Relaxed crystal structures

LiVN2 (Pna21), relaxed in HSE06:
{"group": "Pna2_1", "cell": {"a": 5.394, "b": 6.575, "c": 5.008}, "sites": [["Li", "4a", 0.0822, 0.6229, 0.989], ["V", "4a", 0.0735, 0.1256, 0.003], ["N", "4a", 0.0528, 0.0983, 0.3553], ["N", "4a", 0.1064, 0.6554, 0.4154]]}

LiTiN2 (R-3m), relaxed in r2SCAN:
{"group": "R-3m", "cell": {"a": 3.014, "c": 14.629}, "sites": [["Li", "3a", 0, 0, 0], ["Ti", "3b", 0, 0, 0.5], ["N", "6c", 0, 0, 0.2393]]}

LiVN2 (P4/nmm), relaxed in r2SCAN:
{"group": "P4/nmm", "origin": 2, "cell": {"a": 3.713, "c": 6.353}, "sites": [["Li", "2a", 0.75, 0.25, 0], ["V", "2c", 0.25, 0.25, 0.3942], ["N", "2b", 0.75, 0.25, 0.5], ["N", "2c", 0.25, 0.25, 0.1372]]}

LiVN2 (P4/nmm), relaxed in HSE06:
{"group": "P4/nmm", "origin": 2, "cell": {"a": 3.698, "c": 6.34}, "sites": [["Li", "2a", 0.75, 0.25, 0], ["V", "2c", 0.25, 0.25, 0.394], ["N", "2b", 0.75, 0.25, 0.5], ["N", "2c", 0.25, 0.25, 0.1395]]}

LiVN2 (Cc), relaxed in r2SCAN:
{"group": "Cc", "cell": {"a": 8.259, "b": 8.334, "c": 5.851, "beta": 134.65}, "sites": [["Li", "4a", 0, 0.0094, 0], ["Li", "4a", 0.2409, 0.2512, 1.0008], ["V", "4a", 0.278, 0.26, 0.5675], ["V", "4a", 0.4917, 0.0255, 0.5354], ["N", "4a", 0.2305, 0.4842, 0.4837], ["N", "4a", 0.273, 0.0144, 0.5294], ["N", "4a", 0.4838, 0.2365, 0.5094], ["N", "4a", 0.4973, 0.2532, 0.9873]]}

LiVN2 (P41212), relaxed in r2SCAN:
{"group": "P4_12_12", "cell": {"a": 5.294, "c": 6.549}, "sites": [["Li", "4a", 0.8137, 0.8137, 0], ["V", "4a", 0.1791, 0.1791, 0], ["N", "8b", 0.343, 0.284, 0.7762]]}
